Relaxed surfaces of YScZn (P4/nmm)

Miller indices refer to the conventional cell with roughly a = 3.5 Å, c = 11.5 Å. A slab's termination, or an adsorbate's site, needn't be the most stable one. Unless it was free, the lattice is the bulk crystal's, which may come from another functional.

A (001) slab (2 Sc, 2 Y and 2 Zn atoms, net moment 0.3 μB), relaxed in RPBE:
6
Lattice="3.5085 0 0 0 3.5085 0 0 0 24.4415" pbc="T T F"
Y 2.631 2.631 7.702
Zn 0.877 0.877 9.56
Sc 2.631 2.631 11.13
Sc 0.877 0.877 13.311
Zn 2.631 2.631 14.881
Y 0.877 0.877 16.74

A (001) slab with N added as an adsorbate (1 N, 4 Sc, 4 Y and 4 Zn atoms, net moment 2 μB), relaxed in RPBE with the first 8 atoms held:
13
Lattice="3.5085 3.5085 0 -3.5085 3.5085 0 0 0 24.4415" pbc="T T F"
Y -0.877 2.631 6.452
Y 2.631 2.631 6.452
Zn 0.877 0.877 8.31
Zn 0.877 4.386 8.31
Sc -0.877 2.631 9.88
Sc 2.631 2.631 9.88
Sc 0.877 0.877 12.061
Sc 0.877 4.386 12.061
Zn -0.876 2.632 13.681
Zn 2.629 2.629 13.662
Y 0.872 0.872 15.588
Y 0.876 4.385 15.588
N 2.639 2.639 15.844
